Relaxed surfaces of VNb4Si3 (I4/mcm)

Miller indices refer to the conventional cell with roughly a = 6.5 Å, c = 11.8 Å. A slab's termination, or an adsorbate's site, needn't be the most stable one. Unless it was free, the lattice is the bulk crystal's, which may come from another functional.

A (213) slab (40 Nb, 30 Si and 10 V atoms), relaxed in r2SCAN with the first 26 atoms held:
80
Lattice="7.4985 0 0 2.7655 14.1324 0 0 0 25.8549" pbc="T T F"
Si 7.099 11.817 10.887
V 1.967 6.952 11.47
Si 4.334 2.087 12.053
Nb 4.751 12.273 12.116
Si 8.083 3.127 12.329
Nb 6.682 7.494 12.377
Si 10.119 13.774 12.393
Nb 2.91 4.323 12.503
Nb 3.828 9.032 12.508
V 9.466 11.354 12.636
Nb 5.758 4.253 12.769
Nb 7.606 13.675 12.764
Nb 1.986 1.082 12.895
Si 8.083 5.449 12.943
Si 8.813 8.934 12.879
Si 4.334 6.489 13.219
Nb 6.682 10.434 13.156
V 6.7 1.624 13.802
Nb 1.986 6.945 14.448
Si 4.334 10.891 14.385
Nb 3.916 2.165 14.709
Si 7.354 8.445 14.724
Si 8.083 11.931 14.66
Nb 1.062 3.704 14.839
Nb 2.91 13.127 14.835
V 6.7 6.026 14.968
Si 5.402 10.301 7.516
Si 9.945 12.694 7.525
Si 6.077 13.718 7.538
Nb 7.475 8.8 7.673
Nb 1.849 3.983 7.895
Si 3.35 1.929 8.001
Si 4.081 5.518 7.995
Nb 6.716 5.664 7.967
Nb 5.681 0.675 8.092
Nb 2.853 10.213 8.146
Nb 1.043 0.732 8.227
V 4.971 7.865 8.16
Nb 7.511 11.713 8.274
Si 7.09 2.955 8.499
Nb 1.887 6.93 8.624
V 4.658 12.266 9.028
Nb 4.738 3.416 9.632
Si 7.102 7.428 9.81
Si 3.37 8.455 9.967
Nb 3.818 0.233 10.122
Si 2.67 4.972 10.052
Nb 5.678 9.671 10.131
Nb 9.421 12.811 10.11
V 1.946 2.549 10.225
Nb 7.58 4.868 10.428
Nb 8.534 9.586 10.432
Nb 4.772 6.394 10.539
Si 1.324 0.1 10.58
Si 3.367 10.771 10.611
Nb 6.674 1.625 10.832
Nb 4.857 8.33 15.142
Nb 5.766 13.032 15.145
Si 5.996 3.596 15.218
Nb 2.02 9.884 15.169
Si 5.312 0.11 15.299
Si 1.588 1.151 15.48
Nb 3.926 5.121 15.574
V 6.79 10.437 16.24
Nb 6.782 1.643 16.656
Si 1.61 5.6 16.823
Nb 3.932 11.001 16.99
V 3.724 0.68 17.098
Nb 7.631 7.822 17.06
Nb 8.584 12.486 17.124
Nb 2.995 7.84 17.211
Nb 2.002 2.969 17.297
Si 5.332 6.662 17.299
Si 4.623 3.011 17.41
Nb 6.772 4.579 17.386
Nb 3.96 13.897 17.598
Si 5.368 9.013 17.736
Si 9.002 10.001 17.755
Si 6.039 12.398 17.758
V 3.674 5.137 18.175

A (310) slab (48 Nb, 36 Si and 12 V atoms), relaxed in r2SCAN:
96
Lattice="11.7973 0 0 -5.7807 10.2839 0 0 0 25.9249" pbc="T T F"
Si 10.064 1.014 7.271
Si 6.938 2.843 7.642
Si 2.644 5.355 7.671
Nb 0.171 4.767 7.754
Nb -2.956 6.147 7.767
Nb 1.945 7.799 7.754
Nb -0.79 9.849 7.767
Si 3.074 1.377 7.872
Si 6.323 6.93 7.872
V 4.813 4.086 7.992
Si -0.498 7.193 7.98
V -4.051 9.272 8.002
Nb 7.777 0.323 8.311
Nb 0.477 1.681 8.316
Nb 9.546 3.346 8.311
Nb 4.784 9.044 8.316
Si -2.276 8.234 9.261
Nb 5.297 1.735 9.518
Nb 2.445 3.449 9.478
Nb 7.1 4.816 9.518
Nb 4.208 6.462 9.478
V 1.239 6.177 9.8
V 10.015 1.043 9.912
Si 7.815 2.33 9.904
Si -5.373 10.046 9.886
Si -0.23 3.602 9.987
Si 2.765 8.719 9.987
Nb -1.68 5.878 10.203
Nb 0.07 8.869 10.203
Nb 2.932 0.25 10.288
Nb 7.235 7.605 10.288
Si 4.825 4.079 10.402
Si 2.947 5.178 11.418
Nb 7.671 0.391 11.597
Nb 0.609 1.687 11.633
Nb 9.435 3.405 11.597
Nb 4.844 8.926 11.633
Si 5.018 0.518 11.915
V 6.537 3.078 11.942
Si 8.023 5.656 11.915
Si -0.062 6.939 11.867
V -2.251 8.219 11.917
Si -4.436 9.497 12.039
Nb 3.56 2.768 12.277
Nb 0.676 4.472 12.326
Nb 5.348 5.824 12.277
Nb 2.45 7.503 12.326
Si 10.081 1.004 12.419
Si 8.24 2.081 13.506
Nb 2.964 0.317 13.648
Nb -1.707 5.866 13.599
Nb 7.192 7.545 13.648
Nb 0.067 8.897 13.599
Si 5.179 3.872 13.886
V 11.784 0.008 13.983
Si 1.506 2.567 14.01
V 2.995 5.15 14.008
Si 4.517 7.713 14.01
Si 0.806 6.431 14.058
Nb 5.915 1.398 14.292
Nb -1.147 2.694 14.327
Nb 7.696 4.443 14.292
Nb 3.106 9.964 14.327
Si -2.204 8.192 14.507
Si -4.082 9.29 15.523
Nb 3.592 2.835 15.637
Nb 5.305 5.764 15.637
Nb 0.674 4.5 15.722
Nb 2.424 7.491 15.722
Si -2.021 4.65 15.938
Si 0.973 9.768 15.938
Si 10.506 0.755 16.021
V 8.306 2.042 16.013
Si 6.117 3.323 16.039
V -0.496 7.192 16.125
Nb 1.226 1.35 16.407
Nb -3.464 6.907 16.447
Nb 5.441 8.553 16.407
Nb -1.702 9.92 16.447
Si 3.019 5.136 16.664
Nb 6.047 1.404 17.609
Nb -1.254 2.762 17.614
Nb 7.756 4.325 17.609
Nb 2.994 10.023 17.614
V 4.794 4.097 17.922
Si 1.241 6.176 17.945
V -4.07 9.283 17.933
Si 3.45 1.708 18.052
Si 6.218 6.439 18.052
Nb 1.533 3.52 18.158
Nb -1.202 5.57 18.171
Nb 3.699 7.222 18.158
Nb 0.572 8.602 18.171
Si 11.383 0.242 18.283
Si -1.9 8.014 18.254
Si 8.257 2.071 18.653

A (114) slab (40 Nb, 30 Si and 10 V atoms), relaxed in r2SCAN with the first 26 atoms held:
80
Lattice="9.1076 0 0 4.5538 10.8829 0 0 0 27.0596" pbc="T T F"
Nb 9.864 9.943 11.359
Nb 12.906 9.943 11.359
Nb 2.277 2.928 11.732
Si 6.831 6.172 11.718
Nb 6.831 8.67 12.191
Si 3.478 5.167 12.376
Si 10.183 5.167 12.376
Nb 6.831 1.663 12.56
Si 6.831 4.161 13.033
Nb 11.385 7.405 13.019
Nb 0.756 0.39 13.392
Nb 3.798 0.39 13.392
V 4.554 3.261 13.622
V 9.108 3.261 13.622
Si 4.554 8.703 13.622
Si 9.108 8.703 13.622
Nb 5.31 6.132 13.851
Nb 8.352 6.132 13.851
Si 2.277 2.361 14.211
Nb 11.385 10 14.225
Nb 2.277 4.859 14.684
Si 5.63 1.356 14.868
Si 8.032 1.356 14.868
Nb 6.831 8.735 15.052
Si 2.277 0.35 15.526
Nb 6.831 3.594 15.512
Si 5.65 1.715 7.376
Si 8.012 1.715 7.376
Nb 6.831 9.421 7.723
Si 2.277 1.056 7.926
Nb 6.831 3.915 8.283
Nb 3.862 7.936 8.573
Nb 9.799 7.936 8.573
Si 4.618 5.445 8.699
Si 9.043 5.445 8.699
V 0.092 0.06 8.758
V 4.462 0.06 8.758
Si 11.385 10.033 8.771
Nb 3.864 2.84 8.914
Nb 9.797 2.84 8.914
Nb 6.831 6.746 9.294
Nb 6.831 1.562 9.778
Si 5.643 8.995 9.906
Si 8.019 8.995 9.906
Nb 2.277 5.433 9.957
Nb 2.277 0.349 10.526
Si 11.385 8.016 10.527
Nb 5.314 4.155 10.941
Nb 8.347 4.155 10.941
Si 4.545 1.605 11.139
Si 9.117 1.605 11.139
V 4.55 7.058 11.079
V 9.111 7.058 11.079
Nb 3.778 7.466 15.918
Nb 9.883 7.466 15.918
Si 4.543 4.923 16.109
Si 9.118 4.923 16.109
V 4.549 10.337 16.139
V 9.112 10.337 16.139
Nb 3.791 2.367 16.318
Nb 9.87 2.367 16.318
Nb 6.831 6.181 16.743
Si 11.385 9.423 16.717
Nb 6.831 1.138 17.302
Si 5.646 8.43 17.343
Si 8.015 8.43 17.343
Nb 2.277 4.942 17.537
Nb 6.831 10.727 17.962
Nb 5.299 3.69 18.277
Nb 8.363 3.69 18.277
V 4.645 6.44 18.419
V 9.017 6.44 18.419
Si 11.385 7.385 18.497
Si 4.511 1.134 18.621
Si 9.15 1.134 18.621
Nb 9.793 9.511 18.654
Nb 12.976 9.511 18.654
Nb 2.277 2.581 18.809
Si 6.831 5.457 19.369
Nb 6.831 7.965 19.503

A (102) slab (40 Nb, 30 Si and 10 V atoms), relaxed in r2SCAN:
80
Lattice="6.4401 0 0 0 17.5458 0 0 0 24.6798" pbc="T T F"
Si 4.232 0.614 7.241
Si 2.208 9.387 7.241
Nb 2.063 6.707 7.592
Nb 4.377 15.48 7.592
Nb 5.456 2.77 7.955
Si 3.245 4.422 7.997
Nb 0.984 11.543 7.955
Si 3.195 13.195 7.997
V 0.017 0.15 8.205
Nb 5.279 6.033 8.23
Si 4.062 8.231 8.179
V 6.423 8.923 8.205
Nb 1.161 14.806 8.23
Si 2.378 17.004 8.179
Nb 2.232 1.994 8.616
Nb 4.208 10.767 8.616
Nb 1.052 4.409 9.565
Si 0.77 7.049 9.617
Nb 5.388 13.182 9.565
Si 5.67 15.822 9.617
Nb 4.303 0.403 9.958
V 3.203 6.417 10.038
Nb 2.137 9.176 9.958
V 3.237 15.19 10.038
Si 0.057 1.977 10.174
Si 6.383 10.75 10.174
Nb 4.333 3.566 10.319
Nb 2.107 12.339 10.319
Si 5.558 5.774 10.745
Nb 5.261 8.388 10.657
Si 0.882 14.547 10.745
Nb 1.179 17.161 10.657
Si 2.367 4.665 11.731
Si 4.073 13.438 11.731
Nb 2.178 2.052 11.784
Nb 4.262 10.825 11.784
Nb 1.05 6.814 12.179
Nb 5.39 15.587 12.179
V 0 4.045 12.34
Si 3.171 8.432 12.34
V 0 12.818 12.34
Si 3.27 17.205 12.34
Nb 5.39 1.276 12.501
Nb 1.05 10.049 12.501
Si 4.073 3.426 12.949
Nb 4.262 6.039 12.896
Si 2.367 12.199 12.949
Nb 2.178 14.812 12.896
Si 0.882 2.317 13.935
Si 5.558 11.09 13.935
Nb 5.261 8.476 14.023
Nb 1.179 17.249 14.023
Nb 2.107 4.525 14.36
Nb 4.333 13.298 14.36
Si 6.383 6.113 14.506
Si 0.057 14.886 14.506
V 3.237 1.673 14.641
V 3.203 10.446 14.641
Nb 2.137 7.687 14.722
Nb 4.303 16.46 14.722
Si 5.67 1.041 15.063
Nb 5.388 3.682 15.115
Si 0.77 9.814 15.063
Nb 1.052 12.455 15.115
Nb 4.208 6.096 16.064
Nb 2.232 14.869 16.064
Nb 1.161 2.058 16.45
V 6.423 7.941 16.474
Si 4.062 8.632 16.501
Nb 5.279 10.831 16.45
V 0.017 16.714 16.474
Si 2.378 17.405 16.501
Si 3.195 3.669 16.683
Nb 0.984 5.321 16.725
Si 3.245 12.442 16.683
Nb 5.456 14.093 16.725
Nb 4.377 1.384 17.088
Nb 2.063 10.157 17.088
Si 2.208 7.477 17.438
Si 4.232 16.249 17.438

A (312) slab (48 Nb, 36 Si and 12 V atoms), relaxed in r2SCAN:
96
Lattice="7.4985 0 0 -3.5637 17.0989 0 0 0 26.4885" pbc="T T F"
Nb 1.785 8.318 7.647
Si -0.376 9.593 7.559
Nb 1.076 5.464 7.831
Si -0.038 14.472 7.847
Si 1.322 0.311 8.282
Si 6.18 4.55 8.265
Nb -0.819 12.082 8.323
Nb -2.534 14.751 8.369
V 1.91 10.832 8.499
V 0.294 2.638 8.611
Si 3.991 7.298 8.633
Nb -0.887 7.109 8.75
Nb 4.83 9.898 8.816
Si 4.167 12.387 9.111
Nb 1.979 13.911 9.317
Si 2.433 3.952 9.436
Nb 0.123 16.58 9.371
Nb 4.771 2.685 9.469
Nb 2.984 16.876 9.547
Si 2.67 8.99 9.916
V 4.727 5.44 10.242
Nb 1.936 6.539 10.156
Nb 0.14 9.364 10.182
Si 0.634 11.97 10.298
V -0.782 14.087 10.354
Si -2.195 16.185 10.403
Nb 1.857 1.628 10.595
Nb 0.013 4.464 10.591
Si 6.846 1.943 10.78
Nb 4.758 8.291 11.211
Nb 2.919 11.172 11.218
Si -0.406 7.013 11.348
Si 1.567 15.567 11.332
Nb -1.748 11.418 11.356
Nb 3.915 14.219 11.368
Si 5.381 3.557 11.797
Nb 4.701 1.039 11.999
Nb 2.865 3.882 12.065
Si 3.378 6.42 12.216
V 1.99 8.559 12.313
V 3.903 17.085 12.274
Si 0.596 10.675 12.35
Nb 1.07 13.225 12.525
Nb -0.795 16.081 12.518
Si -1.448 13.552 12.733
Nb 0.008 2.825 13.166
Nb 5.668 5.669 13.156
Si 4.334 10.066 13.222
Si 2.366 1.545 13.267
Nb 1.032 5.942 13.333
Nb -0.806 8.786 13.323
Si -2.914 15.158 13.756
Nb 3.932 12.63 13.971
Nb 2.067 15.486 13.963
Si 6.105 0.937 14.138
V 4.71 3.053 14.175
V -0.766 11.625 14.215
Si 3.323 5.191 14.272
Nb 3.835 7.729 14.423
Nb 1.999 10.573 14.49
Si 1.319 8.054 14.691
Nb 0.95 0.193 15.133
Si -0.392 4.598 15.141
Nb -0.778 14.491 15.12
Si 1.57 13.144 15.156
Nb 3.782 0.44 15.27
Nb 1.942 3.321 15.278
Si -0.145 9.668 15.708
Nb -0.812 7.148 15.898
Nb 4.843 9.984 15.893
Si -2.166 12.526 16.085
V 3.918 14.623 16.135
V 1.973 6.171 16.247
Si 2.503 16.741 16.191
Nb 6.56 2.248 16.307
Nb 4.764 5.072 16.333
Si 4.03 2.622 16.573
Nb 0.153 11.834 16.941
Nb 1.93 8.927 17.019
Si 4.268 7.659 17.053
Nb 3.013 12.13 17.118
Nb 1.158 14.8 17.172
Si -1.03 16.323 17.377
Nb 1.871 1.714 17.673
Nb 0.089 4.503 17.739
Si 2.71 4.313 17.855
V -1.092 8.973 17.878
V 4.79 0.779 17.989
Nb -1.828 13.96 18.12
Si 0.521 7.061 18.223
Si -2.12 11.3 18.206
Nb 3.956 16.628 18.166
Si 3.174 14.239 18.642
Nb 5.624 6.147 18.658
Nb 4.915 3.293 18.841
Si 7.077 2.019 18.929

A (314) slab (56 Nb, 42 Si and 14 V atoms), relaxed in r2SCAN with the first 43 atoms held:
112
Lattice="7.4985 0 0 -1.9674 19.5998 0 0 0 26.5576" pbc="T T F"
Si 2.112 7.368 11.113
V 0 0 11.159
Si 5.132 4.9 11.159
V 2.766 9.8 11.159
Si 3.419 12.231 11.205
Si 0.399 14.7 11.159
Nb -0.018 8.825 11.566
Nb 0.905 12.09 11.562
Si 4.148 15.7 11.556
Nb 5.549 13.602 11.875
Nb -1.025 16.867 11.872
Nb 4.715 0.43 12.124
Nb 1.823 16.765 12.127
Nb 1.86 1.942 12.437
Nb 2.784 5.207 12.433
Si 4.148 17.932 12.443
Si 6.845 1.801 12.794
V 0 4.232 12.84
Si 5.132 9.132 12.84
V 2.766 14.032 12.84
Si 0.399 18.932 12.84
Si 0.653 6.664 12.886
Nb 4.715 3.257 13.247
Nb 5.638 6.522 13.243
Si 1.383 10.132 13.237
Nb 2.784 8.034 13.557
Nb 3.708 11.299 13.553
Nb -0.942 11.197 13.808
Nb -0.018 14.462 13.805
Si 1.383 12.364 14.124
Nb 4.626 15.974 14.118
Nb 5.549 19.239 14.115
Si 2.366 3.564 14.521
V 0 8.464 14.521
Si 5.132 13.364 14.521
Si 2.112 15.833 14.475
V 2.766 18.264 14.521
Si 5.386 1.096 14.568
Nb 2.873 0.954 14.925
Si 6.116 4.564 14.918
Nb -0.018 17.289 14.928
Nb 0.018 2.466 15.238
Nb 0.942 5.731 15.234
Nb 5.525 2.301 7.625
Si 3.419 3.785 7.638
Si 0.113 18.594 7.593
Nb 2.645 18.65 7.574
Si 0.469 6.173 7.916
V 2.982 1.305 7.979
Si 4.096 7.152 8.048
Si 3.224 16.092 7.995
V 5.796 11.032 8.062
Nb 0.86 3.622 8.249
Nb 7.403 0.378 8.355
Nb 5.535 5.101 8.56
Nb 6.471 8.252 8.71
Si 4.136 9.427 8.772
Nb 1.833 8.253 8.862
Nb 2.693 11.486 8.942
Si 4.842 12.995 9.115
Nb 0.824 16.369 9.11
Nb -0.072 13.072 9.197
Si -1.329 17.728 9.334
V 2.675 5.568 9.364
Si 0.35 10.428 9.371
Si 5.089 0.678 9.551
V 5.561 15.341 9.553
Si 1.408 1.67 9.856
Nb 2.747 14.387 9.919
Nb 3.683 17.726 9.948
Nb 3.702 2.864 10.157
Nb 0.805 19.126 10.194
Nb 6.56 2.746 10.454
Nb -0.053 5.992 10.499
Nb 4.61 7.528 10.712
Nb 5.532 10.766 10.672
Si 1.391 3.903 10.759
Nb 3.794 5.601 15.527
Nb 4.704 8.904 15.51
Si 6.103 6.784 15.841
Nb 1.889 10.408 15.798
Nb 2.803 13.676 15.772
Si 2.376 7.794 16.116
Si 5.157 17.592 16.136
Si -0.695 10.263 16.165
Si 0.657 15.165 16.228
V 4.799 2.901 16.304
V 0.032 12.694 16.275
Nb 5.641 14.95 16.63
Nb 4.735 11.747 16.736
Nb 5.671 0.16 16.815
Nb 2.857 16.492 16.898
Si 1.374 18.601 16.881
Nb 0.99 0.107 17.097
Nb 1.96 3.354 17.128
Nb 0.09 8.15 17.348
Nb 6.614 4.811 17.439
Si 3.392 1.271 17.6
V 4.502 7.164 17.704
V -0.275 16.945 17.722
Si 7.016 2.253 17.791
Si 2.4 12.075 17.925
Si 4.065 4.67 18.052
Nb 1.986 6.168 18.067
Nb 2.763 9.332 18.148
Si 5.397 9.482 18.141
Nb 0.135 10.995 18.424
Si 6.095 13.034 18.546
Nb 0.919 14.18 18.451
Nb 3.776 14.347 18.523
Nb 4.849 17.338 18.618
Si -1.305 15.319 19.34

A (314) slab (56 Nb, 42 Si and 14 V atoms), relaxed in r2SCAN with the first 44 atoms held:
112
Lattice="7.4985 0 0 -1.9674 19.5998 0 0 0 26.5515" pbc="T T F"
Si 1.383 12.364 11.323
Nb 4.626 15.974 11.317
Nb 5.549 19.239 11.314
Si 2.366 3.564 11.721
V 0 8.464 11.721
Si 5.132 13.364 11.721
Si 2.112 15.833 11.674
V 2.766 18.264 11.721
Si 5.386 1.096 11.767
Nb 2.873 0.954 12.124
Si 6.116 4.564 12.118
Nb -0.018 17.289 12.127
Nb 0.018 2.466 12.437
Nb 0.942 5.731 12.433
Nb 3.791 5.63 12.689
Nb 4.715 8.894 12.685
Si 6.116 6.797 13.005
Nb 1.86 10.407 12.998
Nb 2.784 13.671 12.995
V 4.733 2.896 13.402
Si 2.366 7.796 13.402
Si -0.653 10.265 13.355
V 0 12.696 13.402
Si 0.653 15.128 13.448
Si 5.132 17.596 13.402
Nb 4.715 11.721 13.808
Nb 5.638 14.986 13.805
Si 1.383 18.596 13.799
Nb 5.675 0.163 14.115
Nb 2.784 16.498 14.118
Nb 1.025 0.062 14.37
Nb 1.949 3.327 14.366
Si 3.35 1.229 14.686
Nb 6.593 4.839 14.68
Nb 0.018 8.104 14.676
Si 4.08 4.697 15.037
Si 7.099 2.229 15.083
V 4.733 7.129 15.083
Si 5.386 9.56 15.129
Si 2.366 12.029 15.083
V 0 16.929 15.083
Nb 1.949 6.154 15.49
Nb 2.873 9.418 15.486
Si 6.116 13.028 15.48
Nb 6.541 2.793 7.829
Si 1.378 3.815 7.757
Nb -0.087 5.935 7.813
Nb 3.801 2.661 7.868
Si 2.117 7.464 8.088
Nb 4.751 7.612 8.091
Nb 5.507 10.754 8.169
Si 3.432 12.263 8.192
Si 5.127 4.899 8.336
V 2.997 9.77 8.542
Si 0.473 14.653 8.478
V 0.187 0.013 8.609
Si 4.108 15.633 8.64
Nb 0.888 12.11 8.807
Nb -0.082 8.78 8.893
Nb 5.539 13.566 9.12
Nb -1.016 16.72 9.285
Nb 4.71 0.432 9.382
Nb 1.841 16.737 9.431
Si 4.158 17.908 9.371
Nb 2.769 5.2 9.507
Nb 1.874 1.988 9.628
V 2.684 14.033 9.935
Si 0.375 18.923 9.936
Si 6.855 1.782 10.033
V -0.035 4.242 9.969
Si 0.7 6.671 10.076
Si 5.128 9.141 10.129
Si 1.397 10.143 10.405
Nb 4.693 3.266 10.461
Nb 5.62 6.532 10.45
Nb 2.8 8.028 10.734
Nb 3.703 11.33 10.716
Nb -0.94 11.209 10.999
Nb -0.052 14.462 11.056
Nb 0.051 10.941 15.739
Nb 0.939 14.186 15.801
Nb 3.796 14.064 16.087
Nb 4.686 17.378 16.072
Nb 4.778 2.542 16.302
Nb 1.855 18.811 16.304
Si -1.398 15.26 16.397
Si 2.376 16.243 16.689
Si -0.713 18.73 16.722
V 2.056 1.509 16.794
Si -0.348 6.492 16.882
V 4.813 11.366 16.867
Si 2.681 3.935 17.048
Nb 0.106 3.838 17.099
Nb 6.691 0.619 17.274
Nb 4.796 5.467 17.287
Si 3.337 7.499 17.423
Nb 5.657 8.67 17.374
Nb 1.019 8.669 17.518
Nb 1.962 11.834 17.682
Nb 0.076 16.626 17.913
Nb -0.879 13.295 17.996
V 1.711 5.86 18.171
Si 3.394 9.77 18.166
Si 4.253 0.884 18.298
Si -0.469 10.752 18.32
V 4.499 15.636 18.26
Si 4.07 13.144 18.613
Nb 1.984 14.642 18.636
Nb 2.773 17.85 18.69
Si 5.389 17.958 18.698
Si 0.771 2.16 18.864
Nb 0.024 19.548 18.977

A (314) slab (56 Nb, 42 Si and 14 V atoms), relaxed in r2SCAN:
112
Lattice="7.4985 0 0 -1.9674 19.5998 0 0 0 26.2996" pbc="T T F"
Nb 4.675 0.354 7.57
Si 4.088 17.781 7.573
Nb 1.77 16.748 7.666
Si 6.847 1.892 7.857
Nb 1.983 2.019 7.876
Nb 2.749 5.176 7.932
Si 0.666 6.673 7.94
Si 5.212 9.055 8.222
Si 0.461 18.926 8.191
V 0.24 4.187 8.309
Si 1.339 10.044 8.336
V 2.928 14.148 8.313
Nb 5.623 6.519 8.559
Nb 4.652 3.21 8.659
Nb 2.773 7.983 8.864
Nb 3.724 11.118 9
Si 1.416 12.329 9.016
Nb -0.915 11.144 9.164
Nb 0.034 14.445 9.177
Nb 5.517 19.229 9.257
Nb 4.655 16.013 9.385
Si 5.119 13.356 9.581
V -0.071 8.449 9.674
V 2.719 18.289 9.748
Si 5.441 1.108 9.831
Si 2.146 15.835 9.84
Si 2.366 3.575 9.907
Nb 2.873 0.995 10.248
Si 6.134 4.561 10.171
Nb -0.053 17.267 10.192
Nb 0.045 2.449 10.507
Nb 0.942 5.753 10.472
Nb 3.795 5.642 10.761
Nb 4.677 8.875 10.801
Nb 1.845 10.419 10.991
Nb 2.776 13.631 10.976
Si 6.125 6.787 11.068
Si -0.649 10.222 11.422
V 0.012 12.682 11.366
Si 5.106 17.634 11.428
V 4.748 2.885 11.5
Si 2.337 7.806 11.472
Si 0.649 15.115 11.542
Nb 4.715 11.717 11.823
Nb 5.607 14.993 11.849
Si 1.364 18.601 11.869
Nb 5.664 0.183 12.181
Nb 2.777 16.511 12.207
Nb 1.009 0.067 12.441
Nb 1.941 3.323 12.488
Nb 0.005 8.094 12.732
Si 3.341 1.226 12.813
Nb 6.599 4.833 12.754
Si 4.083 4.685 13.106
V 4.733 7.129 13.15
Si 2.379 12.023 13.116
V 0 16.929 13.15
Si 7.087 2.234 13.183
Si 5.383 9.573 13.194
Nb 2.867 9.424 13.546
Si 6.125 13.031 13.487
Nb 1.963 6.163 13.567
Nb 0.027 10.935 13.812
Nb 0.958 14.191 13.859
Nb 3.802 14.074 14.118
Nb 4.722 17.346 14.093
Si -1.364 15.256 14.43
Nb 4.751 2.54 14.477
Nb 1.891 18.864 14.451
Si -0.37 6.451 14.828
V 4.717 11.372 14.8
Si -0.649 18.742 14.758
V 1.955 1.575 14.934
Si 2.616 4.035 14.878
Si 2.393 16.223 14.872
Si 3.341 7.47 15.231
Nb 6.69 0.626 15.324
Nb 0.122 3.839 15.309
Nb 4.788 5.382 15.498
Nb 5.67 8.615 15.538
Nb 1.026 8.504 15.828
Nb 1.922 11.808 15.793
Si 3.332 9.696 16.128
Nb -0.906 13.262 16.051
Nb 0.053 16.59 16.107
Si -0.399 10.682 16.393
Si 4.025 13.149 16.469
Si 5.352 18.022 16.459
V 2.038 5.809 16.626
V 4.779 15.568 16.552
Si 4.347 0.901 16.719
Nb 2.844 17.844 16.914
Nb 1.981 14.629 17.043
Nb 2.882 3.114 17.136
Nb -0.034 19.412 17.122
Si 0.552 1.928 17.284
Nb 5.742 3.139 17.3
Nb 6.693 6.275 17.435
Nb 4.814 11.047 17.641
Nb 3.843 7.738 17.741
V 6.538 0.109 17.987
Si 0.629 4.213 17.963
V 1.727 10.07 17.99
Si 4.254 5.203 18.078
Si -0.461 14.931 18.108
Si 1.302 7.584 18.36
Nb -0.782 9.081 18.368
Nb -0.015 12.238 18.424
Si 2.619 12.366 18.443
Nb 5.728 17.109 18.634
Nb 4.791 13.904 18.73
Si 3.411 16.076 18.727

A (211) slab (32 Nb, 24 Si and 8 V atoms), relaxed in r2SCAN with the first 25 atoms held:
64
Lattice="7.4985 0 0 -0.7981 11.7702 0 0 0 25.6857" pbc="T T F"
Nb 0.107 5.357 10.707
Si 1.568 11.676 10.889
Nb 1.949 2.547 11.178
Nb 3.916 10.396 11.172
Nb 2.91 7.333 11.536
V 4.733 1.574 11.589
Nb 5.758 7.586 11.642
Nb 0.018 0.601 12.001
Nb 4.751 4.522 12.006
Si 7.099 3.242 12.289
Nb 1.062 9.561 12.471
Si 6.047 9.916 12.62
Si 0.585 6.995 12.697
V 1.967 4.91 12.989
Si 3.35 2.826 13.281
Si 4.588 11.675 13.358
Nb 2.873 0.259 13.507
Si 4.334 6.579 13.689
Nb 6.682 5.298 13.971
Nb 3.916 9.219 13.977
Nb 5.675 2.235 14.336
Nb 1.025 2.488 14.442
V 6.7 8.247 14.389
Nb 1.986 7.274 14.8
Nb 6.719 11.195 14.806
Si 6.077 1.216 7.592
V 5.023 3.477 7.629
Si -0.047 10.026 7.646
Si -0.345 5.124 8.079
Nb 4.951 10.401 8.112
Nb 1.911 3.71 8.445
Nb 6.698 7.737 8.501
Nb 0.941 0.593 8.796
V 1.906 6.574 8.85
Nb 3.817 0.921 8.945
Nb 1.977 9.707 9.187
Nb 4.816 5.656 9.292
Si 4.199 8.207 9.289
Nb 6.604 2.909 9.625
Si 4.074 3.24 9.813
Si 6.128 0.365 9.891
V 6.71 10.046 10.18
Si 0.629 7.95 10.479
Si 2.62 4.993 10.563
Si 1.572 9.919 15.056
Nb 3.791 4.436 15.209
Si 3.304 1.837 15.47
Si 1.28 4.845 15.49
V 3.926 11.55 15.79
Si 5.311 9.459 16.071
Si -0.142 6.583 16.332
Nb 4.82 6.883 16.326
Nb 6.484 4.104 16.558
Si 7.21 1.595 16.681
Nb 1.928 0.114 16.782
Nb 0.14 8.981 17.012
V 2.052 3.16 17.073
Nb 3.001 9.236 17.154
Nb 2.273 6.364 17.413
Nb 4.69 2.089 17.469
Si 4.144 4.606 17.843
Nb 5.629 11.191 17.885
Si 5.322 8.629 18.294
Si 3.144 11.569 18.316

A (112) slab (24 Nb, 18 Si and 6 V atoms), relaxed in r2SCAN with the first 16 atoms held:
48
Lattice="7.4985 0 0 0 9.1076 0 0 0 24.8167" pbc="T T F"
Nb 0.942 6.831 11.008
Si 2.366 0 11.145
Si 2.366 4.554 11.145
Si 6.116 5.63 11.145
Si 6.116 8.032 11.145
Nb 3.791 6.831 11.283
Si 5.386 2.277 12.099
Nb 0.018 0.756 12.216
Nb 0.018 3.798 12.216
Nb 2.873 2.277 12.484
V 4.733 0 12.954
V 4.733 4.554 12.954
Nb 6.593 6.831 13.425
Nb 1.949 5.31 13.692
Nb 1.949 8.352 13.692
Si 4.08 6.831 13.809
Si 1.367 1.081 7.426
Si 1.367 3.473 7.426
Nb 3.721 2.277 7.612
Si 5.203 0.044 7.675
Si 5.203 4.51 7.675
Nb 6.569 2.277 7.845
Si 0.709 6.831 8.337
Nb 2.783 5.273 8.624
Nb 2.783 8.389 8.624
Nb 5.614 6.831 8.875
V 7.45 4.563 9.229
V 7.45 9.099 9.229
Nb 1.878 2.277 9.787
Nb 4.697 0.775 10.144
Nb 4.697 3.779 10.144
Si 6.874 2.277 10.252
Nb 5.676 2.277 14.594
Si 7.128 4.563 14.735
Si 7.128 9.098 14.735
Si 3.352 1.078 14.773
Si 3.352 3.475 14.773
Nb 1.04 2.277 14.906
Nb 4.802 5.277 15.733
Nb 4.802 8.384 15.733
Nb 0.043 6.831 16.064
Si 2.655 6.831 16.126
V 1.794 0.068 16.385
V 1.794 4.485 16.385
Nb 3.979 2.277 16.975
Nb 6.71 0.931 17.095
Nb 6.71 3.622 17.095
Si 1.435 2.277 17.625
